Relaxed surfaces of Hf2ZnN (Cmcm)

Miller indices refer to the conventional cell with roughly a = 3.2 Å, b = 17.1 Å, c = 4.4 Å. A slab's termination, or an adsorbate's site, needn't be the most stable one. Unless it was free, the lattice is the bulk crystal's, which may come from another functional.

A (010) slab (8 Hf, 4 N and 4 Zn atoms), relaxed in r2SCAN:
16
Lattice="3.2271 0 0 0 4.3757 0 0 0 30.6318" pbc="T T F"
Zn 0 1.094 7.546
Hf 1.614 3.282 8.646
N 0 3.282 10.202
Hf 0 1.094 10.363
Hf 1.614 3.282 11.775
N 1.614 1.094 11.956
Hf 0 1.094 13.509
Zn 1.614 3.282 14.659
Zn 1.614 1.094 15.973
Hf 0 3.282 17.123
N 1.614 3.282 18.675
Hf 1.614 1.094 18.857
Hf 0 3.282 20.269
N 0 1.094 20.43
Hf 1.614 1.094 21.986
Zn 0 3.282 23.086

A (150) slab (20 Hf, 10 N and 10 Zn atoms), relaxed in r2SCAN:
40
Lattice="4.3757 0 0 0 11.7014 0 0 0 25.2591" pbc="T T F"
Zn 1.094 4.776 7.682
N 3.282 0.856 7.751
Hf 1.094 0.736 7.926
N 1.094 10.206 7.862
Hf 3.282 3.018 7.986
Hf 1.094 7.999 8.122
Hf 3.282 10.383 8.123
Zn 3.282 5.972 8.35
Zn 1.094 2.882 9.792
Hf 3.282 0.891 10.202
Hf 1.094 10.273 10.206
N 1.094 7.999 10.286
N 3.282 10.335 10.325
Hf 1.094 5.754 10.375
Hf 3.282 8.092 10.357
Zn 3.282 3.763 10.805
Zn 1.094 0.582 12.236
Hf 1.094 8.033 12.513
Hf 3.282 10.391 12.521
N 1.094 5.779 12.61
N 3.282 8.147 12.649
Hf 1.094 3.536 12.738
Hf 3.282 5.893 12.746
Zn 3.282 1.643 13.023
Zn 1.094 10.163 14.454
N 1.094 3.591 14.934
Hf 1.094 5.835 14.902
Hf 3.282 8.172 14.884
N 3.282 5.928 14.973
Hf 1.094 1.334 15.057
Hf 3.282 3.654 15.053
Zn 3.282 11.044 15.467
Zn 1.094 7.954 16.909
Hf 1.094 3.544 17.136
Hf 3.282 5.927 17.137
Hf 3.282 1.489 17.333
Hf 1.094 10.908 17.273
N 3.282 3.72 17.397
N 1.094 1.369 17.508
Zn 3.282 9.151 17.577

A (001) slab (12 Hf, 6 N and 6 Zn atoms), relaxed in r2SCAN:
24
Lattice="3.2271 0 0 -1.6136 8.4753 0 0 0 25.9394" pbc="T T F"
N 1.614 3.411 7.359
Hf 0 4.932 7.533
Zn 0 7.887 7.517
Hf 0 1.896 7.708
Hf 1.614 3.557 9.692
N 0 5.119 9.665
Hf 1.614 6.688 9.662
Zn 1.614 0.678 9.753
Hf 0 1.826 11.894
N 1.614 3.369 11.872
Hf 0 4.949 11.863
Zn 0 7.809 11.885
Hf 1.614 6.649 14.045
Zn 1.614 0.666 14.054
Hf 1.614 3.527 14.077
N 0 5.106 14.067
Hf 0 4.918 16.247
Zn 0 7.797 16.186
Hf 0 1.787 16.277
N 1.614 3.356 16.275
Hf 1.614 6.579 18.231
Zn 1.614 0.588 18.422
Hf 1.614 3.544 18.407
N 0 5.064 18.58

A (041) slab (16 Hf, 8 N and 8 Zn atoms), relaxed in r2SCAN:
32
Lattice="3.2271 0 0 -1.6136 12.1828 0 0 0 26.6644" pbc="T T F"
Hf 0 2.682 7.49
Hf 1.613 5.389 7.843
N 1.614 1.496 8.445
Zn 0 7.724 8.448
N 0 4.286 8.889
Zn 0 10.246 9.103
Hf 0 0.502 9.596
Hf 1.614 3.201 10.019
Hf 0 5.753 10.55
Hf 1.614 8.565 10.827
Zn 0 10.965 11.53
N 1.614 4.67 11.684
N 0 7.465 11.937
Zn 1.614 1.243 12.062
Hf 0 3.607 12.802
Hf 1.614 6.378 13.084
Hf 0 8.948 13.581
Hf 1.613 11.719 13.862
Zn 1.614 1.9 14.602
N 1.614 7.861 14.728
N 0 10.656 14.981
Zn 1.613 4.361 15.135
Hf 0 6.761 15.838
Hf 1.614 9.573 16.114
Hf 0 12.126 16.645
Hf 0 2.642 17.068
Zn 1.614 5.08 17.561
N 1.613 11.04 17.776
N 1.614 1.647 18.22
Zn 1.613 7.602 18.216
Hf 0 9.938 18.822
Hf 0 0.462 19.174

A (130) slab (16 Hf, 8 N and 8 Zn atoms), relaxed in r2SCAN with the first 13 atoms held:
32
Lattice="4.3757 0 0 0 9.7603 0 0 0 26.0328" pbc="T T F"
N 3.282 4.439 10.933
N 1.094 2.12 11.467
Hf 3.282 2.269 11.552
Hf 1.094 9.732 12.098
Zn 1.094 6.787 12.274
Zn 3.282 7.932 12.928
Hf 3.282 4.987 13.105
Hf 1.094 2.69 13.65
N 3.282 2.839 13.736
N 1.094 0.519 14.269
Hf 3.282 0.669 14.354
Hf 1.094 8.131 14.9
Zn 1.094 5.186 15.076
Hf 3.282 8.011 7.687
N 3.282 5.951 8.003
Hf 1.094 5.874 8.151
N 1.094 3.693 8.592
Hf 3.282 3.921 8.811
Hf 1.094 1.63 9.328
Zn 1.094 8.437 9.346
Zn 3.282 9.593 10.083
Hf 3.282 6.606 10.345
Hf 1.094 4.315 10.872
Zn 3.282 6.348 15.695
Hf 3.282 3.303 15.983
Hf 1.094 1.057 16.454
N 3.282 1.188 16.57
Hf 3.282 8.823 17.067
N 1.094 8.794 17.263
Hf 1.094 6.659 17.559
Zn 1.094 3.885 17.652
Zn 3.282 5.151 18.245

A (131) slab (20 Hf, 10 N and 10 Zn atoms), relaxed in r2SCAN:
40
Lattice="5.4371 0 0 -2.5639 9.3278 0 0 0 26.212" pbc="T T F"
Hf 2.924 8.473 7.608
N 2.128 6.592 8.079
Zn 3.8 3.491 8.344
Hf 2.862 0.705 8.366
Hf 1.263 4.716 8.574
Zn 0.189 1.793 8.665
N -0.724 8.15 8.679
Hf -1.555 6.201 9.283
Hf 1.104 7.523 9.794
Zn 2.052 2.54 10.377
N 0.25 5.498 10.367
Hf -1.6 9.067 10.618
Hf -0.603 3.521 10.976
Zn 3.694 0.731 11.112
N 2.918 7.086 11.095
Hf 2.007 5.136 11.63
Hf -0.72 6.386 12.199
N 3.762 4.404 12.734
Zn 0.011 1.379 12.877
Hf 2.029 7.929 12.969
Hf 2.76 2.484 13.243
Zn -0.659 9.033 13.335
N 1.027 6.009 13.478
Hf 0.072 4.026 14.013
Hf 2.781 5.277 14.582
Zn 3.658 0.354 15.1
N 1.87 3.327 15.117
Hf -0.045 6.892 15.236
Hf 0.952 1.345 15.594
N -0.899 4.914 15.845
Zn 2.737 7.873 15.835
Hf 3.685 2.889 16.418
Hf 0.906 4.212 16.929
N 0.076 2.263 17.533
Zn -0.837 8.62 17.547
Hf 3.526 5.697 17.638
Hf 4.491 0.379 17.846
Zn 0.988 6.921 17.868
N 2.66 3.821 18.133
Hf 1.865 1.94 18.604

A (281) slab (36 Hf, 18 N and 18 Zn atoms), relaxed in r2SCAN:
72
Lattice="9.3275 0 0 -2.4307 10.4165 0 0 0 25.8847" pbc="T T F"
Hf 3.156 9.302 7.588
N 6.002 0.951 7.817
Zn 7.346 6.216 8.147
Hf 0.58 7.353 8.097
N 1.088 9.483 8.068
Hf 6.601 2.947 8.247
Zn -0.081 4.532 8.247
Hf 4.018 1.138 8.665
Hf -0.94 9.973 8.815
N 1.968 1.705 9.009
Zn 3.131 6.858 9.171
Hf 5.675 8.235 9.222
Zn 5.128 5.312 9.315
Hf 2.45 3.84 9.4
N 6.346 10.29 9.402
Hf -0.053 2.002 9.725
Hf 6.714 0.413 9.892
N 7.193 2.624 10.273
Zn -1.024 7.624 10.385
Hf 1.606 9.047 10.379
Hf 7.676 4.773 10.646
Zn 1.052 6.141 10.605
N 4.628 0.778 10.715
Hf 5.124 2.916 11.001
Hf 2.522 1.302 11.253
N 3.076 3.481 11.511
Zn 4.208 8.54 11.623
Hf 6.843 9.907 11.619
Hf 3.65 5.641 11.798
Zn 6.269 7.046 11.832
N 0.468 1.644 11.908
Hf 1.024 3.798 12.219
Hf 7.749 2.208 12.399
N 8.286 4.373 12.729
Hf 5.151 0.367 12.805
Zn 0.106 9.433 12.909
Zn 2.127 7.879 12.975
Hf -0.487 6.528 13.079
N 5.705 2.523 13.156
Hf 6.242 4.688 13.485
Hf 3.639 3.098 13.666
N 4.196 5.252 13.977
Hf 1.014 1.255 14.087
Zn 5.292 10.266 14.053
Hf 4.717 7.405 14.266
Zn -1.975 8.772 14.261
N 1.588 3.415 14.374
Hf 2.141 5.594 14.631
Hf -0.46 3.98 14.884
Hf 6.315 2.123 15.239
N 0.036 6.118 15.17
Zn 3.612 0.755 15.28
Hf 0.627 8.265 15.506
Zn 3.257 9.689 15.5
N 6.798 4.272 15.612
Hf 7.277 6.483 15.993
Hf 4.717 4.894 16.159
Hf 2.213 3.056 16.484
N 5.215 7.023 16.483
Zn 8.863 1.584 16.57
Zn 1.533 0.038 16.713
Hf 5.886 9.078 16.662
N 2.695 5.191 16.875
Hf 3.173 7.339 17.07
Hf 0.646 5.758 17.22
Zn 4.745 2.364 17.638
Hf 7.39 3.949 17.638
Zn 6.645 0.68 17.737
N 1.145 7.829 17.817
Hf 1.653 9.959 17.788
N -1.338 5.945 18.068
Hf -0.923 8.01 18.296

A (021) slab (12 Hf, 6 N and 6 Zn atoms), relaxed in r2SCAN:
24
Lattice="3.2271 0 0 -1.6136 9.5383 0 0 0 25.3653" pbc="T T F"
Hf 0 1.976 7.489
Zn 0 6.582 7.646
N 1.614 0.541 8.019
Hf 1.614 4.448 8.645
Hf 1.614 8.763 8.812
N 0 3.03 9.322
Hf 1.614 1.637 10.054
Zn 0 6.472 10.146
Hf 0 3.895 11.373
Zn 0 8.636 11.374
N 1.614 2.496 12.092
Hf 1.614 6.42 12.593
Hf 0 1.111 12.772
N 0 5.035 13.273
Hf 1.614 3.636 13.993
Zn 0 8.433 13.991
Zn 1.614 1.058 15.219
Hf 0 5.894 15.311
N 1.614 4.501 16.044
Hf 1.614 8.306 16.553
Hf 0 3.083 16.72
N 0 6.989 17.346
Zn 1.614 0.949 17.72
Hf 1.614 5.555 17.876

A (031) slab (24 Hf, 12 N and 12 Zn atoms), relaxed in r2SCAN:
48
Lattice="3.2271 0 0 0 21.4394 0 0 0 26.2397" pbc="T T F"
Hf 0 3.29 7.486
Hf 1.614 5.927 8.238
N 1.614 1.989 8.256
Zn 1.614 19.92 8.499
N 0 4.682 9.104
Zn 0 8.145 9.172
Hf 1.614 15.397 9.211
Hf 0 0.831 9.269
Hf 0 18.029 9.901
N 0 14.053 9.965
Hf 1.614 3.438 10.064
Zn 0 10.543 10.2
N 1.614 16.738 10.824
Hf 1.614 12.894 10.95
Hf 0 5.885 10.97
Zn 1.614 20.281 10.983
Hf 1.614 8.611 11.637
Zn 1.614 1.191 11.81
Hf 0 15.493 11.796
N 1.614 4.655 11.931
N 0 7.381 12.594
Zn 0 10.884 12.738
Hf 1.614 17.969 12.664
Hf 0 3.434 12.853
Hf 0 20.684 13.387
Zn 0 13.234 13.502
Hf 1.614 6.15 13.576
N 0 16.737 13.645
N 1.614 19.464 14.309
Zn 1.614 1.488 14.43
Hf 0 8.625 14.444
Hf 1.614 15.508 14.602
Zn 1.614 3.838 15.257
Hf 1.614 11.224 15.29
Hf 0 18.233 15.27
N 1.614 7.38 15.416
Zn 0 13.575 16.04
Hf 1.614 20.681 16.175
Hf 0 6.09 16.339
N 0 10.066 16.275
Hf 0 1.848 16.97
Hf 1.614 8.721 17.029
Zn 0 15.974 17.067
N 0 19.436 17.135
Zn 1.614 4.199 17.741
N 1.614 0.69 17.984
Hf 1.614 18.191 18.002
Hf 0 20.829 18.753

A (111) slab (20 Hf, 10 N and 10 Zn atoms), relaxed in r2SCAN:
40
Lattice="5.4371 0 0 0.9577 8.5742 0 0 0 27.5713" pbc="T T F"
N 0.881 5.506 7.76
Zn 5.449 0.961 8.307
Hf 2.839 1.973 8.453
Hf 5.454 3.812 8.463
Hf 2.692 5.182 8.69
Hf 5.513 6.889 9.006
Zn 2.796 7.995 9.26
N 1.76 3.455 9.757
N 4.549 5.141 10.025
Zn 3.622 0.556 10.741
Hf 0.939 1.684 10.897
Hf 3.571 3.404 11.086
Hf 0.86 4.765 11.327
Hf 3.591 6.484 11.574
Zn 0.89 7.614 11.778
N 5.336 3.033 12.358
N 2.639 4.753 12.637
Zn 1.694 0.157 13.252
Hf 4.419 1.3 13.431
Hf 1.687 3.001 13.682
Hf 4.398 4.394 13.889
Hf 1.667 6.094 14.14
Zn 4.392 7.237 14.32
N 3.447 2.641 14.934
N 0.75 4.361 15.214
Zn 6.153 8.354 15.793
Hf 2.494 0.91 15.997
Hf 5.226 2.629 16.244
Hf 2.515 3.99 16.485
Hf 5.147 5.711 16.674
Zn 2.463 6.838 16.83
N 1.536 2.253 17.546
N 4.325 3.939 17.815
Zn 4.248 7.974 18.312
Hf 0.572 0.506 18.565
Hf 3.394 2.212 18.881
Hf 0.631 3.583 19.108
Hf 3.246 5.421 19.119
Zn 6.073 6.433 19.265
N 5.204 1.889 19.812

A (051) slab (32 Hf, 16 N and 16 Zn atoms), relaxed in r2SCAN:
64
Lattice="3.2271 0 0 0 27.6768 0 0 0 26.8778" pbc="T T F"
Hf 1.614 3.815 7.525
Hf 0 6.526 7.516
Zn 1.614 8.906 7.884
N 0 2.77 8.632
N 1.614 5.589 8.711
Hf 0 19.516 8.876
Hf 1.614 22.229 8.956
Zn 0 24.6 9.31
Zn 0 27.148 9.674
Hf 1.614 1.929 9.891
N 1.614 18.427 9.938
Hf 0 4.672 9.965
Hf 0 10.106 10.128
N 0 21.244 10.114
Hf 1.614 7.288 10.16
Zn 1.614 12.542 10.543
Zn 1.614 15.114 10.931
Hf 0 17.555 11.179
N 1.614 9.157 11.336
Hf 1.614 20.284 11.349
N 0 6.332 11.421
Hf 0 22.876 11.617
Hf 1.614 25.707 11.583
Zn 0 0.478 12.001
Zn 0 2.982 12.23
Hf 0 8.211 12.592
Hf 1.614 5.421 12.662
Hf 1.614 10.815 12.802
Hf 0 13.609 12.781
N 0 24.73 12.805
N 1.614 21.931 12.859
Zn 1.614 16.068 13.326
Zn 1.614 18.531 13.552
N 1.614 12.668 14.019
N 0 9.869 14.073
Hf 0 20.99 14.097
Hf 1.614 23.785 14.076
Hf 1.614 1.502 14.216
Hf 0 26.388 14.286
Zn 0 3.94 14.648
Zn 0 6.444 14.877
Hf 1.614 8.893 15.294
Hf 0 11.723 15.261
N 0 0.59 15.457
Hf 1.614 14.315 15.529
N 1.614 25.442 15.542
Hf 0 17.044 15.699
Zn 1.614 19.486 15.947
Zn 1.614 22.057 16.335
Hf 0 24.493 16.75
Hf 1.614 27.312 16.718
N 0 13.355 16.764
Hf 0 2.25 16.913
N 1.614 16.172 16.94
Hf 1.614 4.993 16.987
Zn 0 7.451 17.204
Zn 0 9.999 17.568
Hf 1.614 12.37 17.921
Hf 0 15.083 18.002
N 1.614 1.334 18.166
N 0 4.152 18.245
Zn 1.614 25.693 18.993
Hf 0 0.396 19.362
Hf 1.614 3.108 19.353

A (121) slab (36 Hf, 18 N and 18 Zn atoms), relaxed in r2SCAN:
72
Lattice="5.4371 0 0 -1.6061 17.7287 0 0 0 25.7881" pbc="T T F"
Hf 1.03 6.734 7.647
Zn -0.711 11.165 7.708
N 0.19 15.749 7.778
Hf 2.118 12.174 7.971
Hf 3.821 8.405 8.203
Hf -0.667 13.969 8.235
N 0.244 4.931 8.365
Zn 1.096 9.477 8.38
Hf 2.006 15.316 8.669
N 2.823 6.562 8.755
Zn 1.951 1.929 9.021
Hf 4.826 3.124 9.106
Hf -0.614 16.952 9.192
N 1.076 13.45 9.483
Hf 1.997 4.719 9.613
Zn 3.763 0.301 9.651
Hf 4.65 6.087 9.936
Zn 2.947 10.46 9.999
N 3.863 15.082 9.983
Hf 0.265 11.535 10.362
Hf 1.933 7.718 10.553
N 3.812 4.157 10.772
Hf 2.888 13.223 10.785
Zn -0.78 8.781 10.904
Zn 0.178 1.225 11.193
Hf 0.175 14.532 11.211
N 1.028 5.815 11.291
Hf 2.958 2.288 11.658
Hf 2.957 16.196 11.748
N -0.782 12.655 11.991
Zn 0.294 17.315 11.991
Hf 0.133 3.958 12.083
Hf 2.842 5.276 12.479
Zn 0.982 9.679 12.526
N 1.957 14.339 12.51
Hf 3.712 10.81 12.788
Hf 0.118 6.919 13
N 1.874 3.39 13.278
Zn 2.849 8.049 13.262
Hf 0.989 12.452 13.31
Hf 3.698 13.771 13.706
Zn 3.537 0.414 13.797
N 4.613 5.073 13.797
Hf 0.874 1.533 14.04
Hf 0.873 15.441 14.13
N 2.803 11.914 14.497
Hf 3.656 3.197 14.578
Zn 3.653 16.504 14.595
Zn 4.61 8.947 14.884
Hf 0.943 4.506 15.003
N 0.019 13.571 15.017
Hf 1.898 10.011 15.235
Hf 3.566 6.194 15.426
N -0.033 2.647 15.805
Zn 0.884 7.269 15.789
Hf -0.819 11.642 15.852
Zn 0.068 17.427 16.137
Hf 1.834 13.01 16.175
N 2.755 4.279 16.305
Hf 4.445 0.777 16.596
Hf -0.995 14.604 16.682
Zn 1.88 15.8 16.768
N 1.008 11.167 17.033
Hf 1.825 2.413 17.119
Zn 2.735 8.252 17.408
N 3.587 12.798 17.424
Hf 4.498 3.759 17.553
Hf 0.01 9.323 17.585
Hf 1.713 5.554 17.817
N 3.641 1.98 18.01
Zn 4.541 6.564 18.08
Hf 2.801 10.995 18.141
